Relaxed point defects in Na2BaHg2O4 (P4/nbm)

Each is one defect in a periodic cell, named by the atoms that it adds and removes. Nearby atoms may have rearranged, and its site needn't be the most stable one. Unless it was free, the lattice is the bulk crystal's, which may come from another functional.

One O vacancy (Ba8Hg16Na16O31), relaxed in r2SCAN:
71
Lattice="6.904 6.904 -7.3072 13.8079 0 -14.6144 -13.8079 -13.8079 0" pbc="T T T"
Na 10.135 -3.231 -21.375
O 16.48 4.232 -19.492
O 9.819 -2.915 -19.055
Ba 4.584 -8.007 -18.358
Ba 8.343 -5.023 -18.441
Ba 11.927 -1.439 -18.441
Ba 14.911 2.32 -18.358
O 6.376 -6.52 -17.202
O 13.424 0.528 -17.202
O 2.72 -6.847 -16.762
O 13.751 4.184 -16.762
Hg 15.332 5.38 -16.828
Hg 8.797 -1.893 -16.614
O 7.302 -3.239 -16.468
O 10.143 -0.398 -16.468
Hg 5.098 -5.234 -16.372
Hg 12.138 1.806 -16.372
O 3.852 -4.014 -15.471
O 10.918 3.052 -15.471
Na 5.451 -2.546 -14.76
Na 9.45 1.453 -14.76
Na 2.659 -5.728 -14.542
Na 12.632 4.245 -14.542
Na 8.243 -4 -14.4
Na 10.904 -1.339 -14.4
O 0.795 -4.887 -13.306
O 6.865 0.039 -13.313
O 11.791 6.109 -13.306
Hg -0.67 -6.234 -13.064
Hg 1.477 -8.381 -12.88
Hg 5.145 -5.024 -12.852
O 6.449 -3.522 -12.899
O 10.426 0.455 -12.899
Hg 11.928 1.759 -12.852
Hg 8.198 -1.294 -12.752
O -0.354 -10.799 -12.692
O 3.895 -6.55 -12.692
O 2.642 -2.909 -11.539
O 9.813 4.262 -11.539
Ba 4.604 -1.318 -11.085
Ba 8.222 2.3 -11.085
Ba -1.494 -8.947 -10.959
Ba 2.043 -5.41 -10.959
O -0.424 -6.48 -10.601
O 5.892 1.012 -10.065
Hg -1.71 -5.194 -9.785
O 2.674 -0.698 -9.228
O 7.602 4.23 -9.228
Hg 4.669 2.235 -9.103
Hg -4.338 -8.833 -8.95
Hg 1.929 -2.566 -8.95
O -2.552 -7.864 -8.726
O 0.961 -4.352 -8.726
O -2.821 -4.083 -8.579
Na 6.789 0.115 -8.303
Na -0.077 -6.827 -8.228
Na 0.746 -0.005 -8.092
Na 6.909 6.158 -8.092
Na -3.34 -6.308 -7.393
Na -0.596 -3.564 -7.393
Na 3.495 0.113 -7.402
Na 6.791 3.409 -7.402
O -7.65 -8.645 -6.011
O 1.741 0.746 -6.011
Na 4.088 2.816 -5.746
O -3.478 -6.274 -5.164
O -0.63 -3.426 -5.164
Hg -5.919 -9.155 -5.089
Hg -1.982 -4.922 -5.087
Hg 2.251 -0.984 -5.089
O -3.31 -3.594 -0.547
